Relaxed surfaces of ScNi3Cu2 (Cmmm)

Miller indices refer to the conventional cell with roughly a = 4.7 Å, b = 8.2 Å, c = 3.8 Å. A slab's termination, or an adsorbate's site, needn't be the most stable one. Unless it was free, the lattice is the bulk crystal's, which may come from another functional.

A (110) slab (8 Cu, 12 Ni and 4 Sc atoms), relaxed in r2SCAN with the first 9 atoms held:
24
Lattice="3.9827 0 0 0 4.7277 0 0 0 29.9193" pbc="T T F"
Ni 0 2.407 12.95
Cu 1.991 1.174 13.606
Ni 1.991 3.538 13.606
Ni 0 4.669 14.262
Sc 0 2.347 15.658
Cu 1.991 4.711 15.658
Ni 0 0.026 17.054
Ni 1.991 1.157 17.71
Cu 1.991 3.521 17.71
Cu 1.991 0.034 7.38
Sc 0 2.438 7.775
Ni 0 0.099 8.781
Ni 1.991 1.292 9.385
Cu 1.991 3.648 9.511
Ni 0 2.384 10.225
Cu 1.991 2.364 11.544
Sc 0 0.024 11.593
Ni 0 2.292 18.362
Sc 0 4.716 19.7
Cu 1.991 2.32 19.8
Ni 0 2.466 21.323
Ni 1.991 3.73 21.672
Cu 1.991 1.341 21.994
Ni 0 0.09 22.077

A (001) slab (8 Cu, 12 Ni and 4 Sc atoms), relaxed in r2SCAN with the first 12 atoms held:
24
Lattice="4.7277 0 0 -2.3474 4.1038 0 0 0 28.8395" pbc="T T F"
Sc 0 0 11.433
Ni 2.321 1.396 11.433
Ni 0.059 2.708 11.433
Cu 2.364 0 13.424
Cu -1.174 2.052 13.424
Ni 1.19 2.052 13.424
Sc 0 0 15.415
Ni 2.321 1.396 15.415
Ni 0.059 2.708 15.415
Cu 2.364 0 17.407
Cu -1.174 2.052 17.407
Ni 1.19 2.052 17.407
Ni 2.336 1.385 7.443
Ni 0.042 2.716 7.443
Sc 2.379 4.102 7.77
Ni 1.189 2.05 9.42
Cu 3.553 2.051 9.445
Cu 0.016 4.103 9.445
Sc 0.003 0.004 19.052
Ni 2.333 1.38 19.443
Ni 0.04 2.71 19.443
Ni 0.707 1.219 21.193
Cu 3.178 2.687 21.296
Cu 0.754 4.093 21.296

A (100) slab (20 Cu, 30 Ni and 10 Sc atoms), relaxed in r2SCAN:
60
Lattice="7.9654 0 0 0 8.1792 0 0 0 26.7605" pbc="T T F"
Cu 5.974 1.739 7.568
Cu 5.974 6.44 7.568
Ni 5.974 4.09 8.512
Ni 3.989 2.828 8.709
Ni 7.959 2.828 8.709
Ni 3.989 5.351 8.709
Ni 7.959 5.351 8.709
Sc 4.124 0 8.904
Sc 7.824 0 8.904
Ni 1.991 4.09 8.865
Cu 1.991 1.919 9.667
Cu 1.991 6.26 9.667
Cu 5.974 2.12 9.867
Cu 5.974 6.059 9.867
Ni 1.991 0 11.034
Ni 5.974 0 11.034
Ni 0.001 1.336 11.025
Ni 3.982 1.336 11.025
Sc 0.06 4.09 10.984
Sc 3.923 4.09 10.984
Ni 0.001 6.843 11.025
Ni 3.982 6.843 11.025
Cu 1.991 2.075 12.142
Cu 1.991 6.105 12.142
Cu 5.974 2.034 12.239
Cu 5.974 6.145 12.239
Ni 1.991 4.09 13.349
Sc 0 0 13.38
Sc 3.983 0 13.38
Ni 0 2.784 13.38
Ni 3.983 2.784 13.38
Ni 5.974 4.09 13.412
Ni 0 5.395 13.38
Ni 3.983 5.395 13.38
Cu 1.991 2.034 14.522
Cu 1.991 6.145 14.522
Cu 5.974 2.075 14.618
Cu 5.974 6.105 14.618
Ni 1.991 0 15.727
Ni 5.974 0 15.727
Ni 3.984 1.336 15.736
Ni 7.964 1.336 15.736
Ni 3.984 6.843 15.736
Ni 7.964 6.843 15.736
Sc 4.042 4.09 15.777
Sc 7.906 4.09 15.777
Cu 1.991 2.12 16.893
Cu 1.991 6.059 16.893
Cu 5.974 1.919 17.094
Cu 5.974 6.26 17.094
Sc 0.142 0 17.857
Sc 3.841 0 17.857
Ni 5.974 4.09 17.895
Ni 0.006 2.828 18.051
Ni 3.977 2.828 18.051
Ni 0.006 5.351 18.051
Ni 3.977 5.351 18.051
Ni 1.991 4.09 18.248
Cu 1.991 1.739 19.193
Cu 1.991 6.44 19.193

A (010) slab (8 Cu, 12 Ni and 4 Sc atoms), relaxed in r2SCAN with the first 9 atoms held:
24
Lattice="3.9827 0 0 0 4.7442 0 0 0 29.9509" pbc="T T F"
Cu 1.991 1.186 12.277
Cu 1.991 3.558 12.277
Ni 0 0 13.014
Ni 1.991 0 14.322
Sc 0 2.372 14.322
Ni 0 0 15.629
Cu 1.991 1.186 16.367
Cu 1.991 3.558 16.367
Ni 0 2.372 17.104
Ni 0 0 7.915
Cu 1.991 1.179 8.163
Cu 1.991 3.565 8.163
Ni 0 2.372 8.833
Ni 1.991 2.372 10.206
Sc 0 0 10.305
Ni 0 2.372 11.529
Sc 0 0 18.383
Ni 1.991 2.372 18.422
Ni 0 2.372 19.714
Cu 1.991 1.186 20.487
Cu 1.991 3.558 20.487
Ni 0 0 21.248
Sc 0 2.372 22.253
Ni 1.991 0 22.534

A (131) slab (24 Cu, 36 Ni and 12 Sc atoms), relaxed in r2SCAN:
72
Lattice="6.1943 0 0 -1.4879 12.2736 0 0 0 27.0966" pbc="T T F"
Cu 5.8 0.297 7.488
Cu 2.495 11.45 8.385
Ni 0.354 2.206 8.532
Cu 3.486 5.596 8.454
Ni 4.673 10.446 8.532
Ni 1.71 0.242 8.587
Ni 5.545 4.443 8.592
Ni 0.959 6.358 8.622
Ni -0.55 8.142 8.597
Sc 3.853 2.15 8.711
Sc 2.962 8.346 8.759
Cu 1.63 4.14 9.243
Cu 0.702 10.229 9.357
Ni 1.891 2.024 10.376
Ni 1.05 8.111 10.425
Ni 1.639 12.242 10.437
Sc 6.176 0.018 10.473
Ni 3.709 4.113 10.458
Ni 2.37 6.09 10.466
Ni 2.882 10.235 10.504
Cu -0.24 3.174 10.568
Sc 5.419 6.153 10.584
Cu -1.1 9.236 10.576
Cu 4.063 1.92 11.482
Cu 3.234 8.045 11.554
Cu 2.201 0.807 12.469
Sc 1.868 3.833 12.532
Ni 3.59 5.853 12.538
Cu 1.404 6.874 12.494
Sc 1.099 9.984 12.513
Ni 2.883 12.014 12.492
Ni 0.013 1.874 12.591
Ni 4.868 3.857 12.564
Ni -0.773 7.99 12.621
Ni 4.106 9.989 12.567
Cu -1.089 11.932 13.501
Cu -0.399 5.792 13.596
Ni 1.326 1.594 14.533
Ni -0.013 3.577 14.505
Ni 0.6 7.735 14.529
Ni -0.715 9.735 14.476
Sc 4.326 1.618 14.565
Cu 3.994 4.644 14.628
Ni 1.823 5.71 14.605
Sc 3.607 7.74 14.583
Cu 3.302 10.85 14.602
Ni 1.116 11.871 14.559
Cu 1.473 9.679 15.543
Cu 2.132 3.53 15.614
Cu 0.24 2.276 16.529
Cu -0.388 8.489 16.521
Sc -0.712 11.571 16.513
Ni 2.486 1.337 16.639
Sc 0.018 5.433 16.624
Ni 1.825 7.489 16.592
Ni 2.336 11.634 16.63
Ni 4.303 3.427 16.72
Ni 3.067 5.482 16.66
Ni 3.657 9.613 16.671
Cu 4.004 7.495 17.74
Cu 4.564 1.311 17.853
Sc 1.744 9.378 18.338
Sc 2.342 3.3 18.385
Ni 0.65 1.008 18.505
Ni 4.484 5.209 18.51
Ni -0.938 9.582 18.5
Ni 3.747 11.366 18.475
Ni -0.354 3.245 18.564
Ni 0.033 7.278 18.565
Cu 1.22 12.129 18.642
Cu 2.212 6.274 18.712
Cu 0.394 5.153 19.609

A (201) slab (24 Cu, 36 Ni and 12 Sc atoms), relaxed in r2SCAN:
72
Lattice="6.1817 0 0 -1.5413 12.267 0 0 0 27.128" pbc="T T F"
Ni -1.029 11.86 7.866
Cu 2.304 0.893 8.388
Cu 4.059 9.911 8.365
Cu 5.099 4.049 8.47
Cu 1.244 6.683 8.46
Ni 0.069 1.795 8.578
Ni 3.642 5.896 8.646
Ni -0.867 7.735 8.644
Ni 2.966 12.084 8.584
Sc 1.846 3.854 8.717
Sc 0.803 10.193 8.687
Ni 4.053 2.044 9.431
Ni 3.071 8.039 9.379
Ni 0.947 8.239 10.359
Ni 2.71 10.197 10.382
Cu 3.124 0.085 10.505
Ni 1.856 2.108 10.484
Cu -0.355 3.135 10.524
Ni 3.614 4.13 10.474
Cu 2.252 6.169 10.548
Cu 4.885 9.163 10.499
Sc -1.505 12.234 10.498
Sc 5.399 6.154 10.64
Ni 0.573 10.363 11.427
Ni 1.471 4.195 11.601
Cu 0.533 2.235 12.529
Sc 3.607 2.283 12.516
Cu 3.276 5.361 12.549
Cu -0.204 8.407 12.519
Sc 2.825 8.406 12.497
Cu 2.437 11.377 12.513
Ni 1.787 0.153 12.557
Ni 5.489 4.338 12.603
Ni 1.051 6.318 12.635
Ni 4.673 10.437 12.579
Ni 5.78 0.3 13.531
Ni 5.067 6.491 13.597
Ni 3.615 0.473 14.494
Ni 5.358 2.453 14.525
Ni 4.633 8.621 14.549
Cu 1.39 1.43 14.579
Sc 1.058 4.508 14.612
Cu 4.132 4.556 14.599
Ni 2.879 6.638 14.571
Cu 0.687 7.681 14.615
Sc 0.299 10.652 14.631
Cu 3.328 10.651 14.609
Ni 3.195 2.596 15.527
Ni 2.551 8.695 15.701
Sc 5.448 0.638 16.488
Cu 2.414 0.622 16.58
Cu 5.021 3.656 16.604
Ni 2.81 4.683 16.644
Cu 1.542 6.706 16.623
Sc 4.629 6.824 16.63
Cu 4.421 9.895 16.629
Ni 1.052 2.662 16.654
Ni 0.414 8.861 16.746
Ni 2.177 10.819 16.769
Ni 0.613 4.748 17.697
Ni 0.053 11.019 17.749
Sc 2.819 2.938 18.411
Sc 2.322 8.865 18.441
Ni 1.023 0.895 18.482
Ni 4.597 4.996 18.55
Ni 0.158 6.974 18.544
Ni 3.991 11.323 18.484
Cu 3.422 0.108 18.668
Cu 5.748 2.742 18.658
Cu 2.362 5.898 18.74
Cu -0.935 9.148 18.763
Ni 4.153 7.198 19.262

A (130) slab (20 Cu, 30 Ni and 10 Sc atoms), relaxed in r2SCAN:
60
Lattice="7.9654 0 0 0 8.2077 0 0 0 26.7193" pbc="T T F"
Cu 5.974 6.792 7.623
Ni 5.974 1.258 7.732
Cu 5.974 4.113 8.387
Cu 1.991 4.109 8.646
Ni 4.014 2.797 8.707
Ni 7.934 2.797 8.707
Ni 3.998 5.421 8.769
Ni 7.95 5.421 8.769
Sc 4.037 0.021 8.884
Sc 7.911 0.021 8.884
Cu 1.991 2.012 9.704
Ni 1.991 6.214 9.679
Ni 5.974 6.062 9.832
Cu 5.974 2.153 9.877
Sc 3.987 4.087 10.986
Sc 7.961 4.087 10.986
Ni 0.001 6.787 10.963
Ni 3.981 6.787 10.963
Cu 1.991 8.205 10.994
Cu 5.974 8.192 11.016
Ni 0.003 1.41 11.053
Ni 3.98 1.41 11.053
Cu 1.991 6.107 12.105
Ni 5.974 1.996 12.245
Ni 1.991 2.058 12.153
Cu 5.974 6.138 12.196
Ni -0.001 2.687 13.324
Ni 3.983 2.687 13.324
Cu 1.991 4.092 13.348
Cu 5.974 4.078 13.371
Ni 0.001 5.483 13.395
Ni 3.982 5.483 13.395
Sc 0 8.189 13.36
Sc 3.983 8.189 13.36
Cu 1.991 2.032 14.524
Ni 1.991 6.174 14.475
Cu 5.974 2.063 14.614
Ni 5.974 6.112 14.566
Sc 0.005 4.083 15.733
Sc 3.978 4.083 15.733
Ni 3.985 6.76 15.666
Ni 7.963 6.76 15.666
Cu 1.991 8.185 15.703
Cu 5.974 8.173 15.725
Ni 3.984 1.383 15.756
Ni 7.964 1.383 15.756
Cu 1.991 6.017 16.842
Ni 1.991 2.108 16.887
Ni 5.974 1.956 17.04
Cu 5.974 6.158 17.015
Sc 0.055 8.149 17.835
Sc 3.928 8.149 17.835
Ni 0.015 2.749 17.95
Ni 3.967 2.749 17.95
Ni 0.031 5.372 18.012
Ni 3.952 5.372 18.012
Cu 5.974 4.061 18.074
Cu 1.991 4.057 18.332
Ni 1.991 6.912 18.987
Cu 1.991 1.377 19.096

A (221) slab (24 Cu, 36 Ni and 12 Sc atoms), relaxed in r2SCAN:
72
Lattice="4.7277 0 0 -0.033 17.9208 0 0 0 25.8443" pbc="T T F"
Sc 0.04 0.063 7.876
Ni 0.058 13.099 8.24
Cu 2.408 1.751 8.289
Ni 2.486 4.071 8.276
Cu 1.258 6.142 8.284
Cu 4.621 10.742 8.288
Cu 3.573 15.225 8.282
Ni 3.689 6.106 8.48
Ni 1.249 15.183 8.462
Ni 2.342 17.247 8.728
Ni 0.052 8.173 8.853
Sc 2.362 12.666 9.418
Sc 0.026 3.709 9.458
Ni 2.432 7.815 9.575
Ni 0.001 16.68 9.882
Cu 1.282 9.886 10.035
Ni 1.15 0.894 10.127
Cu 3.511 0.87 10.238
Ni 3.657 9.76 10.222
Cu 4.689 14.324 10.221
Cu 2.361 5.408 10.261
Ni 4.669 11.894 10.415
Ni 2.318 2.94 10.462
Sc -0.001 7.082 11.052
Sc 2.343 16.019 11.111
Ni 2.421 11.228 11.69
Ni 0.064 2.282 11.763
Cu 2.333 8.79 11.899
Ni 1.183 4.352 12.038
Cu 1.143 13.296 12.023
Ni 3.511 13.325 11.998
Cu 0.003 17.816 12.005
Cu 3.538 4.326 12.062
Ni 2.335 6.403 12.429
Ni 4.681 15.398 12.37
Sc 0.007 10.56 12.84
Sc 2.374 1.722 13.004
Ni 0.045 5.879 13.416
Ni 2.394 14.805 13.474
Ni 1.197 7.93 13.806
Cu 3.57 7.956 13.782
Cu 2.344 12.387 13.839
Cu 1.205 16.907 13.822
Ni 3.564 16.878 13.847
Cu 0.048 3.492 13.945
Ni 2.317 10 14.082
Ni 4.687 1.054 14.154
Sc 0.005 14.184 14.734
Sc 2.381 5.2 14.792
Ni 2.439 0.388 15.429
Ni 0.062 9.342 15.383
Ni 3.451 2.522 15.622
Cu 0.02 6.875 15.583
Cu 3.597 11.412 15.607
Cu 2.386 15.879 15.623
Ni 1.23 11.389 15.717
Cu 1.098 2.397 15.81
Ni 2.346 13.523 15.962
Ni 4.676 4.467 16.269
Sc 2.354 8.574 16.386
Sc -0.015 17.537 16.426
Ni 2.328 4.109 16.991
Ni 0.006 12.956 17.117
Ni 3.419 6.176 17.364
Ni 1.099 15.02 17.382
Cu 2.488 1.54 17.556
Cu 1.123 6.14 17.561
Ni 4.622 8.211 17.568
Cu 4.7 10.532 17.555
Cu 3.502 14.978 17.562
Ni 2.289 17.104 17.604
Sc 2.34 12.219 17.969

A (041) slab (24 Cu, 36 Ni and 12 Sc atoms), relaxed in r2SCAN:
72
Lattice="9.2628 0 0 2.4299 9.172 0 0 0 25.8143" pbc="T T F"
Sc 2.576 9.126 7.893
Ni 4.542 1.251 8.233
Ni 5.735 5.848 8.233
Cu 6.949 1.852 8.304
Cu 7.501 4.118 8.29
Ni 2.246 1.561 8.352
Cu 8.086 6.485 8.37
Ni 3.59 6.712 8.362
Cu 8.732 8.72 8.367
Ni 9.228 2.466 8.723
Ni 10.417 7.049 8.741
Sc 5.815 8.28 9.331
Sc 4.807 3.632 9.452
Ni 9.279 4.891 9.797
Ni 8.023 0.343 9.931
Cu 1.789 3.226 10.067
Cu 2.376 5.493 10.084
Ni 5.762 1.011 10.179
Ni 6.963 5.432 10.162
Cu 1.093 0.97 10.284
Cu 2.892 7.793 10.297
Ni 3.446 1.551 10.429
Ni 4.661 6.116 10.421
Sc 8.051 2.79 11.084
Sc 9.282 7.346 11.083
Ni 3.409 4.008 11.751
Ni 4.622 8.592 11.759
Ni 10.394 4.591 11.918
Cu 6.386 6.896 11.946
Cu 4.552 0.021 11.965
Cu 5.742 4.62 12.042
Ni 9.144 0.049 12.051
Cu 5.116 2.32 12.058
Ni 8.107 5.214 12.232
Ni 6.866 0.642 12.275
Sc 2.22 1.877 12.902
Sc 3.448 6.437 12.912
Ni 8.065 7.672 13.54
Ni 6.824 3.1 13.583
Cu 9.19 3.694 13.773
Cu 9.815 5.994 13.756
Ni 5.787 8.265 13.764
Cu 10.379 8.293 13.849
Cu 8.546 1.418 13.868
Ni 4.537 3.723 13.897
Ni 2.259 4.306 14.063
Ni 3.477 8.894 14.055
Sc 5.649 0.968 14.732
Sc 6.881 5.524 14.73
Ni 1.007 2.198 15.394
Ni 2.223 6.763 15.385
Cu 2.777 0.521 15.518
Cu 4.575 7.344 15.53
Ni 9.169 7.303 15.635
Cu 3.292 2.821 15.73
Ni 7.968 2.882 15.652
Cu 3.88 5.088 15.747
Ni 6.908 7.971 15.884
Ni 5.652 3.423 16.018
Sc 10.125 4.682 16.362
Sc 9.116 0.034 16.484
Ni 4.514 1.265 17.074
Ni 5.704 5.848 17.091
Cu 6.845 1.829 17.444
Cu 8.629 8.766 17.447
Ni 2.078 1.602 17.453
Cu 7.43 4.196 17.524
Cu 7.982 6.462 17.51
Ni 3.423 6.753 17.462
Ni 9.196 2.466 17.582
Ni 10.389 7.063 17.581
Sc 5.522 8.36 17.922

A (110) slab (6 Cu, 9 Ni and 3 Sc atoms), relaxed in r2SCAN with the first 9 atoms held:
18
Lattice="3.9827 0 0 0 4.7277 0 0 0 25.8155" pbc="T T F"
Cu 1.991 0.018 6.127
Sc 0 2.415 6.524
Ni 0 0.076 7.521
Ni 1.991 1.263 8.148
Cu 1.991 3.62 8.252
Ni 0 2.363 8.973
Sc 0 0 10.304
Cu 1.991 2.364 10.304
Ni 0 2.407 11.7
Ni 1.991 3.55 12.347
Cu 1.991 1.176 12.367
Ni 0 4.677 13.017
Sc 0 2.367 14.358
Cu 1.991 4.696 14.451
Ni 0 0.111 15.978
Ni 1.991 1.374 16.324
Cu 1.991 3.713 16.643
Ni 0 2.464 16.731
